Relaxed point defects in MgAlScO4 (C2/m)

Each is one defect in a periodic cell, named by the atoms that it adds and removes. Nearby atoms may have rearranged, and its site needn't be the most stable one. Unless it was free, the lattice is the bulk crystal's, which may come from another functional.

O in place of one Sc atom (Al12Mg12O49Sc11, charge +1, atomic moments summing to 1.7 μB), loosely relaxed in r2SCAN:
84
Lattice="0 -9.7004 0 7.6629 -4.8502 5.6528 -1.1921 0 11.2307" pbc="T T T"
O 0.777 -8.12 0.981
O 0.781 -4.849 0.986
O 0.802 -1.571 0.989
Mg 1.023 -6.485 2.009
Mg 1.023 -3.21 2.011
Mg 0.96 -9.699 2.082
O 3.056 -9.795 2.32
O 4.682 -4.809 3.453
O 3.733 -9.976 3.565
O 0.599 -9.713 4.005
O 0.588 -6.494 3.956
O 0.607 -3.276 3.959
Sc 3.638 -6.488 4.191
Sc 3.432 -3.268 4.265
Al 0.579 -8.101 4.868
Al 0.602 -4.883 4.859
Al 0.63 -1.647 4.885
O 2.446 -4.897 5.105
O 2.394 -7.945 5.178
O 2.395 -1.797 5.201
O 4.587 -3.232 6.127
O 4.612 -6.479 6.15
Al 6.412 -12.936 6.402
O 4.665 -9.709 6.372
Al 6.481 -9.681 6.442
Al 6.436 -6.458 6.416
O 0.09 -8.068 6.605
O 0.096 -4.891 6.594
O 0.101 -1.627 6.616
Sc 3.416 -11.299 6.974
Sc 3.489 -8.119 7.03
Sc 3.486 -4.868 7.045
O 6.511 -11.333 7.308
O 6.541 -8.051 7.315
O 6.465 -4.844 7.314
Mg 0.38 -9.699 7.631
Mg 0.448 -6.477 7.638
Mg 0.408 -3.258 7.614
O 2.316 -9.684 7.788
O 2.368 -6.473 7.809
O 2.34 -3.281 7.789
O 4.08 -11.333 9.038
O 4.119 -4.862 9.043
O 4.118 -8.086 9.059
Mg 6.011 -11.336 9.236
Mg 6.06 -8.1 9.244
Mg 6.044 -4.87 9.266
O 0.016 -9.679 9.584
O -0.003 -6.455 9.575
O 0.013 -3.221 9.578
Sc 2.984 -3.262 9.734
Sc 2.997 -9.692 9.753
Sc 3.006 -6.471 9.795
O 6.304 -12.944 10.292
O 6.305 -9.728 10.282
O 6.329 -6.49 10.292
Al 0.062 -8.079 10.48
Al 0.067 -4.838 10.482
Al 0.037 -1.592 10.476
O 1.884 -11.317 10.711
O 1.895 -8.082 10.736
O 1.885 -4.855 10.706
O 3.971 -9.704 11.747
O 3.997 -3.289 11.724
O 4.011 -6.444 11.757
Al 5.827 -12.954 12.029
Al 5.814 -9.72 12.014
Al 5.848 -6.472 12.029
Sc 2.955 -11.425 12.455
Sc 3.003 -8.004 12.633
Sc 2.848 -4.857 12.676
O 5.736 -11.337 12.94
O 5.832 -8.107 12.904
O 5.846 -4.856 12.933
O 1.771 -6.484 13.414
O 1.797 -3.18 13.423
O 3.408 -11.069 14.623
O 3.615 -7.946 14.588
Mg 5.521 -11.26 14.904
Mg 5.518 -8.071 14.889
Mg 5.433 -4.831 14.881
O 5.709 -12.898 15.905
O 5.734 -9.674 15.94
O 5.755 -6.442 15.926

O in place of one Sc atom (Al12Mg12O49Sc11, charge -1), loosely relaxed in r2SCAN:
84
Lattice="0 -9.7004 0 7.6629 -4.8502 5.6528 -1.1921 0 11.2307" pbc="T T T"
O 0.797 -8.143 0.967
O 0.768 -4.851 0.972
O 0.815 -1.57 0.988
Mg 0.99 -6.493 1.992
Mg 0.992 -3.218 1.997
Mg 1.025 -9.705 2.092
O 2.923 -6.474 2.161
O 4.659 -4.773 3.445
O 3.641 -10.106 3.585
O 0.552 -6.475 3.934
O 0.591 -3.265 3.945
O 0.595 -9.717 4.015
Sc 3.602 -6.55 4.197
Sc 3.432 -3.241 4.245
Al 0.616 -4.88 4.846
Al 0.653 -8.074 4.883
Al 0.626 -1.649 4.902
O 2.441 -4.872 5.101
O 2.408 -7.91 5.19
O 2.354 -1.867 5.294
O 4.6 -3.248 6.14
O 4.626 -6.47 6.168
Al 6.424 -12.951 6.401
O 4.666 -9.71 6.438
Al 6.444 -9.696 6.447
Al 6.444 -6.449 6.423
O 0.094 -8.077 6.614
O 0.113 -4.884 6.583
O 0.078 -1.617 6.631
Sc 3.45 -8.14 6.941
Sc 3.46 -11.281 6.978
Sc 3.464 -4.879 7.034
O 6.547 -11.364 7.299
O 6.558 -8.043 7.314
O 6.492 -4.845 7.326
Mg 0.38 -9.699 7.641
Mg 0.439 -6.475 7.637
Mg 0.422 -3.252 7.609
O 2.309 -9.702 7.806
O 2.356 -6.456 7.829
O 2.347 -3.289 7.827
O 4.121 -8.078 9.049
O 4.15 -4.864 9.04
O 4.112 -11.337 9.057
Mg 6.054 -11.338 9.232
Mg 6.053 -8.094 9.236
Mg 6.082 -4.864 9.275
O 0.01 -9.68 9.583
O -0.016 -6.451 9.577
O -0.012 -3.217 9.568
Sc 3.025 -3.269 9.743
Sc 3.024 -9.676 9.757
Sc 3.017 -6.479 9.79
O 6.305 -12.941 10.304
O 6.303 -9.715 10.278
O 6.321 -6.493 10.3
Al 0.069 -8.079 10.472
Al 0.05 -4.834 10.475
Al 0.04 -1.589 10.475
O 1.885 -11.323 10.692
O 1.898 -8.078 10.701
O 1.876 -4.844 10.689
O 3.99 -9.721 11.738
O 4.008 -6.427 11.75
O 3.997 -3.269 11.755
Al 5.834 -12.95 12.033
Al 5.82 -9.72 12.007
Al 5.831 -6.469 12.033
Sc 2.917 -11.402 12.486
Sc 3.025 -8.014 12.699
Sc 2.822 -4.86 12.692
O 5.786 -11.33 12.938
O 5.848 -8.114 12.888
O 5.842 -4.851 12.943
O 1.747 -3.193 13.395
O 1.878 -9.764 13.492
O 3.671 -7.77 14.524
O 3.427 -11.204 14.598
Mg 5.462 -11.257 14.899
Mg 5.5 -8.053 14.886
Mg 5.397 -4.837 14.883
O 5.711 -12.901 15.9
O 5.714 -9.669 15.937
O 5.769 -6.426 15.94

O in place of one Sc atom (Al12Mg12O49Sc11, charge -3), loosely relaxed in r2SCAN:
84
Lattice="0 -9.7004 0 7.6629 -4.8502 5.6528 -1.1921 0 11.2307" pbc="T T T"
O 0.735 -8.067 0.998
O 0.757 -4.854 0.986
O 0.758 -1.628 1.005
Mg 0.98 -6.466 2.036
Mg 0.976 -3.24 2.035
Mg 1.026 -9.697 2.067
O 2.902 -6.487 2.193
O 2.895 -3.249 2.186
O 3.044 -9.765 2.617
O 4.67 -4.861 3.453
O 0.56 -9.702 4.019
O 0.563 -6.467 3.975
O 0.562 -3.24 3.973
Sc 3.617 -6.555 4.218
Sc 3.62 -3.155 4.207
Al 0.665 -8.079 4.912
Al 0.669 -4.852 4.874
Al 0.671 -1.629 4.91
O 2.476 -4.857 5.115
O 2.411 -7.91 5.235
O 2.415 -1.799 5.233
O 4.634 -6.466 6.208
O 4.634 -3.237 6.203
Al 6.453 -12.939 6.439
Al 6.454 -6.464 6.443
O 4.648 -9.7 6.459
Al 6.421 -9.703 6.463
O 0.119 -8.104 6.634
O 0.185 -4.852 6.604
O 0.122 -1.606 6.634
Sc 3.451 -11.274 6.99
Sc 3.446 -8.133 6.99
Sc 3.444 -4.852 7.038
O 6.538 -8.065 7.349
O 6.516 -4.853 7.348
O 6.532 -11.336 7.35
Mg 0.43 -6.474 7.649
Mg 0.433 -3.234 7.649
Mg 0.39 -9.705 7.677
O 2.317 -9.706 7.848
O 2.36 -6.444 7.859
O 2.361 -3.262 7.858
O 4.172 -4.856 9.048
O 4.136 -11.309 9.08
O 4.136 -8.1 9.081
Mg 6.062 -11.316 9.278
Mg 6.062 -8.094 9.279
Mg 6.097 -4.854 9.297
O 0.025 -9.706 9.62
O -0.055 -6.45 9.587
O -0.056 -3.256 9.587
Sc 2.993 -9.704 9.839
Sc 3.066 -6.478 9.824
Sc 3.071 -3.232 9.822
O 6.303 -12.927 10.334
O 6.343 -9.706 10.315
O 6.308 -6.482 10.332
Al 0.054 -8.082 10.497
Al 0.047 -4.855 10.491
Al 0.059 -1.624 10.5
O 1.882 -11.424 10.603
O 1.877 -7.994 10.58
O 1.877 -4.856 10.702
O 4.061 -9.713 11.795
O 4.01 -6.463 11.809
O 4.004 -3.253 11.806
Al 5.864 -9.707 12.04
Al 5.824 -12.934 12.067
Al 5.832 -6.479 12.065
O 1.586 -9.642 12.367
Sc 2.872 -11.314 12.742
Sc 2.831 -4.857 12.711
Sc 2.922 -8.089 12.756
O 5.934 -11.309 12.929
O 5.924 -8.104 12.933
O 5.869 -4.858 12.97
O 3.664 -11.617 14.543
O 3.662 -7.808 14.57
Mg 5.483 -11.321 14.9
Mg 5.489 -8.089 14.909
Mg 5.393 -4.857 14.903
O 5.755 -12.961 15.942
O 5.687 -9.708 15.963
O 5.762 -6.449 15.951

O in place of one Sc atom (Al12Mg12O49Sc11, charge -5), loosely relaxed in r2SCAN:
84
Lattice="0 -9.7004 0 7.6629 -4.8502 5.6528 -1.1921 0 11.2307" pbc="T T T"
O 0.857 -1.571 0.922
O 0.815 -8.087 1.01
O 0.719 -4.847 0.953
Mg 1.005 -6.442 2.006
Mg 0.964 -3.203 1.982
Mg 1.088 -9.708 2.069
O 2.925 -6.411 2.184
O 2.854 -3.265 2.175
O 4.689 -4.932 3.553
O 0.53 -6.43 3.944
O 0.478 -3.215 3.916
O 0.575 -9.683 4.012
Sc 3.586 -6.547 4.194
Sc 3.783 -3.054 4.237
Al 0.662 -4.8 4.811
Al 0.606 -8.055 4.897
Al 0.607 -1.616 4.87
O 4.839 -11.233 5.031
O 2.452 -4.838 5.057
O 2.349 -7.88 5.232
O 2.305 -1.882 5.231
O 4.595 -6.457 6.216
Al 6.412 -9.695 6.401
Al 6.416 -6.42 6.411
O 4.637 -3.508 6.405
Al 6.426 -12.955 6.454
O 0.168 -4.77 6.534
O 0.048 -8.07 6.632
O 0.019 -1.528 6.598
Sc 3.661 -11.232 6.743
O 4.712 -9.458 6.758
Sc 3.354 -8.05 7.022
Sc 3.3 -4.854 7.015
O 6.537 -11.349 7.319
O 6.619 -7.977 7.291
O 6.603 -4.876 7.366
Mg 0.426 -9.662 7.621
Mg 0.298 -6.409 7.634
Mg 0.412 -3.155 7.573
O 2.319 -9.69 7.794
O 2.312 -3.217 7.782
O 2.227 -6.445 7.872
O 4.139 -11.308 8.999
O 4.093 -4.866 9.03
O 4.08 -7.991 9.098
Mg 6.052 -11.293 9.237
Mg 6.02 -8.052 9.184
Mg 6.023 -4.821 9.259
O -0.04 -9.663 9.521
O -0.039 -3.178 9.519
O -0.005 -6.437 9.61
Sc 3.07 -9.688 9.735
Sc 3.003 -3.205 9.708
Sc 2.929 -6.425 9.849
O 6.319 -12.9 10.306
O 6.275 -9.663 10.257
O 6.272 -6.449 10.282
Al 0.044 -1.562 10.427
Al 0.032 -8.064 10.485
Al 0.019 -4.811 10.456
O 1.869 -11.288 10.573
O 1.852 -8.094 10.661
O 1.831 -4.776 10.684
O 3.98 -3.219 11.527
O 4.001 -9.692 11.73
O 3.949 -6.437 11.756
Al 5.809 -9.642 11.98
Al 5.755 -6.416 12.003
Al 5.725 -12.84 12.051
Sc 2.78 -11.346 12.579
Sc 2.827 -8.119 12.743
Sc 2.995 -4.726 12.792
O 5.949 -11.192 12.879
O 5.866 -8.045 12.874
O 5.699 -4.796 12.905
O 1.811 -9.761 13.293
O 3.929 -12.255 13.943
O 3.601 -7.889 14.558
Mg 5.461 -8.017 14.848
Mg 5.41 -4.763 14.873
Mg 5.156 -11.279 15.022
O 5.743 -9.608 15.897
O 5.739 -6.4 15.921
O 5.785 -12.939 15.988

O in place of one Sc atom (Al12Mg12O49Sc11, charge +2, atomic moments summing to 2.6 μB), loosely relaxed in r2SCAN:
84
Lattice="0 -9.7004 0 7.6629 -4.8502 5.6528 -1.1921 0 11.2307" pbc="T T T"
O 0.775 -8.117 0.981
O 0.788 -4.85 0.995
O 0.784 -1.584 0.994
Mg 1.028 -6.488 2.016
Mg 1.044 -3.212 2.017
Mg 0.957 -9.703 2.067
O 3.053 -9.816 2.33
O 4.604 -11.091 3.407
O 3.696 -10.026 3.589
O 0.597 -9.707 3.994
O 0.616 -6.482 3.976
O 0.639 -3.244 3.982
Sc 3.626 -6.483 4.198
Sc 3.511 -3.297 4.235
Al 0.554 -8.098 4.859
Al 0.613 -4.866 4.869
Al 0.557 -1.618 4.861
O 2.468 -4.867 5.093
O 2.387 -7.956 5.162
O 2.378 -1.722 5.184
O 4.606 -6.48 6.141
O 4.591 -3.216 6.115
Al 6.424 -12.932 6.399
O 4.667 -9.709 6.351
Al 6.496 -9.687 6.445
Al 6.435 -6.465 6.414
O 0.093 -8.07 6.599
O 0.096 -4.882 6.6
O 0.103 -1.632 6.6
Sc 3.48 -11.287 7.04
Sc 3.498 -8.112 7.047
Sc 3.5 -4.861 7.045
O 6.507 -11.331 7.318
O 6.521 -8.062 7.326
O 6.449 -4.844 7.306
Mg 0.385 -9.703 7.627
Mg 0.448 -6.476 7.634
Mg 0.415 -3.252 7.619
O 2.326 -9.693 7.784
O 2.373 -6.47 7.787
O 2.355 -3.249 7.765
O 4.097 -4.852 9.041
O 4.077 -11.328 9.052
O 4.097 -8.088 9.059
Mg 6.012 -11.322 9.244
Mg 6.032 -8.098 9.246
Mg 6.02 -4.858 9.253
O 0.026 -9.686 9.584
O 0.006 -6.459 9.571
O 0.029 -3.226 9.578
Sc 2.958 -3.263 9.748
Sc 2.965 -9.691 9.769
Sc 2.988 -6.466 9.787
O 6.304 -12.939 10.282
O 6.323 -9.712 10.281
O 6.304 -6.479 10.285
Al 0.052 -8.08 10.478
Al 0.065 -4.844 10.486
Al 0.036 -1.599 10.482
O 1.883 -11.319 10.731
O 1.888 -8.079 10.747
O 1.884 -4.861 10.71
O 3.973 -9.697 11.736
O 3.997 -3.3 11.711
O 3.994 -6.458 11.755
Al 5.826 -12.957 12.022
Al 5.816 -9.714 12.015
Al 5.829 -6.473 12.028
Sc 2.984 -11.424 12.463
Sc 2.976 -8.023 12.607
Sc 2.851 -4.863 12.658
O 5.723 -11.339 12.928
O 5.819 -8.097 12.915
O 5.848 -4.861 12.926
O 1.784 -6.492 13.423
O 1.817 -3.191 13.433
O 3.61 -7.985 14.616
O 3.499 -4.827 14.688
Mg 5.529 -11.262 14.898
Mg 5.537 -8.083 14.899
Mg 5.452 -4.839 14.877
O 5.71 -12.902 15.897
O 5.743 -9.683 15.943
O 5.753 -6.45 15.922

O in place of one Sc atom (Al12Mg12O49Sc11, charge -2, atomic moments summing to 0.9 μB), loosely relaxed in r2SCAN:
84
Lattice="0 -9.7004 0 7.6629 -4.8502 5.6528 -1.1921 0 11.2307" pbc="T T T"
O 0.758 -8.12 0.99
O 0.746 -4.854 0.974
O 0.758 -1.588 0.99
Mg 0.978 -6.487 2.006
Mg 0.978 -3.22 2.007
Mg 0.892 -9.704 2.08
O 2.902 -6.497 2.159
O 2.901 -3.213 2.16
O 3.774 -9.702 3.006
O 4.631 -4.857 3.442
O 0.573 -9.705 4.012
O 0.567 -6.465 3.951
O 0.566 -3.245 3.952
Sc 3.529 -6.514 4.207
Sc 3.532 -3.195 4.206
Al 0.656 -8.076 4.894
Al 0.633 -4.855 4.852
Al 0.656 -1.634 4.894
O 2.442 -4.856 5.127
O 2.401 -7.913 5.223
O 2.4 -1.8 5.224
O 4.61 -6.457 6.172
O 4.611 -3.251 6.173
Al 6.427 -12.95 6.414
O 4.65 -9.705 6.431
Al 6.422 -9.705 6.44
Al 6.426 -6.461 6.414
O 0.096 -8.089 6.62
O 0.137 -4.854 6.586
O 0.096 -1.618 6.62
Sc 3.45 -11.279 6.974
Sc 3.451 -8.132 6.974
Sc 3.446 -4.854 7.053
O 6.529 -11.355 7.316
O 6.529 -8.055 7.316
O 6.477 -4.855 7.344
Mg 0.384 -9.704 7.65
Mg 0.424 -6.468 7.629
Mg 0.424 -3.24 7.628
O 2.315 -9.705 7.81
O 2.343 -6.449 7.845
O 2.342 -3.261 7.845
O 4.11 -11.321 9.072
O 4.11 -8.09 9.072
O 4.132 -4.854 9.063
Mg 6.043 -11.324 9.247
Mg 6.043 -8.088 9.247
Mg 6.052 -4.857 9.295
O 0.079 -9.704 9.599
O -0.024 -6.471 9.582
O -0.023 -3.238 9.582
Sc 2.976 -9.706 9.801
Sc 3.021 -6.48 9.804
Sc 3.02 -3.227 9.805
O 6.312 -12.93 10.311
O 6.326 -9.707 10.284
O 6.312 -6.483 10.311
Al 0.066 -8.105 10.496
Al 0.046 -4.855 10.48
Al 0.066 -1.603 10.496
O 1.891 -11.355 10.715
O 1.892 -8.055 10.713
O 1.864 -4.855 10.701
O 4.011 -9.703 11.739
O 4.009 -6.433 11.772
O 4.009 -3.273 11.771
Al 5.83 -12.941 12.044
Al 5.834 -9.704 12.008
Al 5.831 -6.468 12.044
Sc 3.008 -11.373 12.708
Sc 3.006 -8.034 12.705
Sc 2.801 -4.854 12.701
O 5.861 -11.304 12.907
O 5.863 -8.105 12.908
O 5.861 -4.855 12.962
O 1.651 -9.702 13.166
O 3.688 -11.717 14.559
O 3.687 -7.697 14.559
Mg 5.511 -11.339 14.9
Mg 5.512 -8.073 14.9
Mg 5.348 -4.855 14.882
O 5.775 -12.981 15.933
O 5.702 -9.705 15.93
O 5.775 -6.431 15.933

O in place of one Sc atom (Al12Mg12O49Sc11, charge -4, atomic moments summing to 0.9 μB), loosely relaxed in r2SCAN:
84
Lattice="0 -9.7004 0 7.6629 -4.8502 5.6528 -1.1921 0 11.2307" pbc="T T T"
O 0.836 -1.587 0.922
O 0.767 -8.046 0.955
O 0.739 -4.833 0.956
Mg 1.017 -9.675 2.025
Mg 0.981 -6.442 2.011
Mg 0.962 -3.2 1.995
O 2.899 -6.415 2.183
O 2.865 -3.251 2.164
O 0.51 -3.214 3.934
O 0.582 -9.68 3.996
O 0.535 -6.432 3.953
Sc 3.618 -6.498 4.194
Sc 3.725 -3.032 4.165
Al 0.656 -4.812 4.829
Al 0.645 -8.053 4.871
Al 0.641 -1.612 4.863
O 2.461 -4.81 5.05
O 2.39 -7.853 5.189
O 2.373 -1.808 5.204
O 4.998 -11.512 5.321
O 4.597 -6.431 6.21
Al 6.449 -12.904 6.409
Al 6.418 -9.678 6.448
Al 6.423 -6.425 6.414
O 4.653 -3.482 6.427
O 4.675 -9.489 6.631
O 0.1 -8.082 6.592
O 0.18 -4.816 6.559
O 0.065 -1.585 6.58
Sc 3.57 -11.229 6.874
Sc 3.364 -8.063 6.982
Sc 3.281 -4.852 7.016
O 6.594 -7.989 7.321
O 6.605 -4.857 7.338
O 6.562 -11.315 7.364
Mg 0.388 -9.69 7.603
Mg 0.323 -6.445 7.623
Mg 0.398 -3.197 7.594
O 2.303 -9.694 7.783
O 2.313 -3.207 7.819
O 2.252 -6.444 7.872
O 4.138 -11.298 9.026
O 4.108 -4.86 9.026
O 4.098 -8.029 9.068
Mg 6.036 -8.06 9.222
Mg 6.046 -4.831 9.234
Mg 6.061 -11.293 9.258
O -0.01 -9.703 9.527
O -0.067 -3.226 9.532
O -0.079 -6.44 9.583
Sc 3.023 -9.678 9.746
Sc 3.003 -6.452 9.83
Sc 3.049 -3.207 9.753
O 6.296 -12.918 10.288
O 6.296 -9.671 10.286
O 6.278 -6.444 10.278
Al 0.039 -1.602 10.424
O 1.862 -11.326 10.548
Al 0.034 -8.085 10.452
Al 0.013 -4.828 10.46
O 1.85 -8.058 10.624
O 1.84 -4.816 10.673
O 3.988 -9.688 11.711
O 3.975 -3.236 11.696
O 3.972 -6.429 11.757
Al 5.777 -12.899 12.017
Al 5.79 -9.687 11.999
Al 5.786 -6.448 12.002
Sc 2.696 -11.259 12.588
Sc 2.836 -8.101 12.733
Sc 2.828 -4.798 12.693
O 5.937 -11.277 12.889
O 5.872 -8.081 12.884
O 5.825 -4.827 12.908
O 1.712 -9.644 13.188
O 3.658 -11.564 14.202
O 3.602 -7.837 14.546
O 3.506 -4.808 14.665
Mg 5.423 -4.857 14.847
Mg 5.443 -8.069 14.861
Mg 5.35 -11.316 14.967
O 5.781 -13.008 15.91
O 5.688 -9.65 15.936
O 5.73 -6.443 15.919

O in place of one Al atom (Al11Mg12O49Sc12, charge +1, atomic moments summing to 1.8 μB), loosely relaxed in r2SCAN:
84
Lattice="0 -9.7004 0 7.6629 -4.8502 5.6528 -1.1921 0 11.2307" pbc="T T T"
O 1.029 -4.857 0.824
O 0.739 -8.104 0.99
O 0.74 -1.598 0.986
Mg 1.043 -9.702 2.02
Mg 1.079 -6.522 2.014
Mg 1.076 -3.185 2.008
O 3.016 -6.457 2.232
O 3.01 -3.254 2.223
O 4.751 -4.85 3.535
O 0.585 -9.702 3.94
O 0.617 -6.462 3.937
O 0.622 -3.243 3.935
Sc 3.612 -9.703 4.184
Sc 3.623 -3.224 4.248
Sc 3.634 -6.479 4.256
Al 0.623 -8.087 4.828
Al 0.651 -4.853 4.84
Al 0.621 -1.617 4.826
O 2.458 -11.32 5.073
O 2.46 -8.085 5.072
O 2.496 -4.855 5.125
O 4.478 -9.701 6.202
O 4.579 -6.534 6.235
O 4.579 -3.171 6.231
Al 6.422 -12.923 6.43
Al 6.226 -9.703 6.415
Al 6.423 -6.48 6.431
O 0.132 -8.096 6.555
O 0.125 -4.85 6.55
O 0.131 -1.606 6.552
Sc 3.326 -11.323 7.043
Sc 3.323 -8.082 7.043
Sc 3.5 -4.852 7.086
O 6.576 -11.231 7.283
O 6.577 -8.174 7.282
O 6.399 -4.851 7.315
Mg 0.345 -9.703 7.64
Mg 0.394 -6.457 7.588
Mg 0.398 -3.242 7.585
O 2.279 -9.703 7.846
O 2.333 -6.445 7.823
O 2.337 -3.261 7.821
O 4.103 -11.312 9.031
O 4.101 -8.093 9.03
O 4.055 -4.851 9.131
Mg 6.059 -11.304 9.225
Mg 6.057 -8.103 9.223
Mg 6.029 -4.853 9.257
O -0.072 -6.694 9.425
O -0.074 -2.987 9.412
O -0.021 -9.697 9.598
Sc 2.966 -9.704 9.836
Sc 3.021 -6.547 9.796
Sc 3.022 -3.155 9.797
O 6.313 -12.922 10.256
O 6.319 -9.702 10.254
O 6.313 -6.485 10.253
Al 0.025 -8.109 10.482
Al 0.031 -1.588 10.479
O 1.883 -11.322 10.748
O 1.88 -8.08 10.747
O 0.462 -4.843 10.807
O 1.852 -4.853 10.906
O 3.986 -9.703 11.735
O 3.991 -6.45 11.739
O 3.992 -3.252 11.742
Al 5.835 -12.928 11.991
Al 5.828 -9.701 11.982
Al 5.834 -6.478 11.988
Sc 2.928 -11.323 12.678
Sc 2.932 -8.086 12.676
Sc 3.057 -4.852 12.816
O 5.816 -11.317 12.865
O 5.814 -8.088 12.861
O 5.81 -4.853 12.917
O 1.792 -9.702 13.427
O 3.559 -11.313 14.699
O 3.571 -8.098 14.7
Mg 5.547 -11.359 14.855
Mg 5.564 -8.044 14.855
Mg 5.5 -4.852 14.916
O 5.491 -9.703 15.923
O 5.667 -12.953 15.955
O 5.659 -6.448 15.956

O in place of one Al atom (Al11Mg12O49Sc12, charge -1), loosely relaxed in r2SCAN:
84
Lattice="0 -9.7004 0 7.6629 -4.8502 5.6528 -1.1921 0 11.2307" pbc="T T T"
O 0.73 -8.138 1.008
O 0.797 -4.754 0.957
O 0.723 -1.518 1.025
Mg 1.028 -6.478 1.972
Mg 1.075 -3.134 2.012
Mg 1.21 -9.676 2.065
O 2.972 -6.444 2.2
O 4.733 -4.858 3.513
O 0.551 -9.693 3.908
O 0.676 -6.464 3.941
O 0.643 -3.217 3.957
Sc 4.043 -9.7 4.248
Sc 3.582 -6.484 4.221
Sc 3.607 -3.208 4.229
Al 0.668 -8.096 4.794
Al 0.67 -4.851 4.822
Al 0.673 -1.577 4.817
O 2.513 -11.257 5.048
O 2.516 -8.14 5.053
O 2.502 -4.841 5.13
O 4.577 -6.548 6.183
O 4.561 -3.133 6.207
Al 6.397 -12.927 6.444
O 4.526 -9.698 6.359
Al 6.356 -9.693 6.387
Al 6.413 -6.465 6.434
O 0.139 -8.097 6.5
O 0.121 -4.859 6.526
O 0.16 -1.571 6.535
Sc 3.315 -11.3 7.04
Sc 3.348 -8.086 7.037
Sc 3.577 -4.84 7.086
O 6.542 -11.274 7.305
O 6.549 -8.114 7.306
O 6.244 -4.848 7.311
Mg 0.438 -6.477 7.533
Mg 0.332 -9.664 7.648
Mg 0.378 -3.227 7.567
O 2.318 -3.278 7.742
O 2.363 -6.427 7.793
O 2.259 -9.675 7.857
O 3.994 -11.349 9.063
O 4.081 -8.064 9.058
Mg 5.951 -11.311 9.208
Mg 6.037 -8.081 9.222
O 3.983 -4.816 9.168
O -0.067 -6.849 9.285
Mg 5.979 -4.839 9.265
O 0.101 -2.98 9.437
O -0.03 -9.716 9.601
Sc 2.953 -9.69 9.845
Sc 2.949 -6.516 9.806
Sc 2.71 -3.183 9.772
O 6.307 -12.903 10.227
O 6.327 -9.707 10.216
O 6.306 -6.471 10.256
Al 0.011 -8.121 10.47
Al 0.024 -1.587 10.498
O 1.87 -11.246 10.831
O 1.863 -8.087 10.769
O 1.778 -4.892 10.95
O 0.386 -5.341 11.028
O 4.02 -9.652 11.715
O 3.962 -3.277 11.701
O 4.01 -6.458 11.752
Al 5.811 -12.925 11.95
Al 5.844 -9.694 11.957
Al 5.844 -6.466 11.99
Sc 3.013 -11.325 12.681
Sc 2.928 -8.063 12.685
O 5.773 -11.314 12.812
Sc 3.014 -4.846 12.777
O 5.891 -8.083 12.873
O 5.832 -4.837 12.91
O 1.809 -3.232 13.44
O 1.928 -9.7 13.515
O 3.624 -7.966 14.641
O 3.621 -11.432 14.653
Mg 5.62 -11.356 14.867
Mg 5.658 -8.105 14.9
Mg 5.483 -4.866 14.917
O 5.269 -9.725 15.877
O 5.663 -12.975 15.981
O 5.714 -6.477 15.963

O in place of one Al atom (Al11Mg12O49Sc12, charge -3), loosely relaxed in r2SCAN:
84
Lattice="0 -9.7004 0 7.6629 -4.8502 5.6528 -1.1921 0 11.2307" pbc="T T T"
O 0.712 -1.581 1.049
O 0.741 -8.141 1.058
O 0.529 -4.808 1.138
Mg 1.006 -6.427 1.948
Mg 1.024 -3.233 1.998
Mg 1.189 -9.716 2.067
O 2.955 -6.443 2.197
O 2.961 -3.194 2.213
O 3.105 -9.681 2.302
O 0.567 -9.682 3.92
O 0.663 -6.449 3.946
O 0.623 -3.166 3.967
Sc 3.601 -6.44 4.201
Sc 3.609 -3.203 4.21
Sc 4.084 -9.671 4.297
O 6.346 -9.689 4.683
Al 0.733 -8.077 4.772
Al 0.659 -4.808 4.794
Al 0.695 -1.556 4.86
O 2.532 -11.24 5.076
O 2.563 -8.116 5.052
O 2.478 -4.814 5.082
O 4.524 -6.443 6.163
O 4.54 -3.181 6.173
O 4.532 -9.69 6.4
O 0.189 -8.066 6.438
Al 6.373 -12.933 6.468
Al 6.438 -9.678 6.47
Al 6.366 -6.438 6.451
O 0.166 -4.767 6.511
O 0.2 -1.529 6.587
Sc 3.368 -11.278 7.088
Sc 3.445 -8.048 7.107
Sc 3.515 -4.814 7.084
O 6.402 -11.369 7.344
O 6.319 -4.839 7.317
O 6.322 -7.995 7.352
Mg 0.442 -6.403 7.475
Mg 0.405 -3.183 7.627
Mg 0.355 -9.577 7.713
O 2.343 -6.397 7.814
O 2.34 -3.235 7.818
O 2.283 -9.644 7.876
O -0.027 -7.58 8.872
O 4.038 -11.273 9.095
O 4.051 -8.049 9.126
O 4.109 -4.832 9.071
Mg 5.975 -11.296 9.239
Mg 5.999 -8.025 9.271
Mg 6.052 -4.827 9.267
O -0.036 -3.03 9.458
O -0.002 -9.821 9.707
O -0.005 -6.266 9.662
Sc 2.933 -9.675 9.861
Sc 2.883 -6.385 9.865
Sc 2.891 -3.247 9.862
O 6.29 -12.892 10.246
O 6.334 -9.673 10.234
O 6.331 -6.433 10.317
Al 0.018 -8.192 10.547
Al 0.029 -1.681 10.544
O 1.885 -11.316 10.839
O 1.844 -8.067 10.811
O 2.091 -4.81 10.823
O 4.029 -9.656 11.756
O 4.044 -6.435 11.815
O 4.059 -3.188 11.817
Al 5.889 -12.878 11.997
Al 5.858 -9.64 11.978
Al 5.868 -6.416 12.045
Sc 2.951 -11.307 12.699
Sc 2.928 -8.036 12.7
Sc 2.885 -4.814 12.663
O 5.921 -11.233 12.867
O 5.901 -8.05 12.887
O 5.927 -4.791 12.96
O 3.633 -11.423 14.647
O 3.623 -7.938 14.634
O 3.539 -4.817 14.712
Mg 5.612 -11.3 14.916
Mg 5.63 -8.086 14.93
Mg 5.476 -4.841 14.935
O 5.709 -12.934 16.016
O 5.647 -6.453 15.991
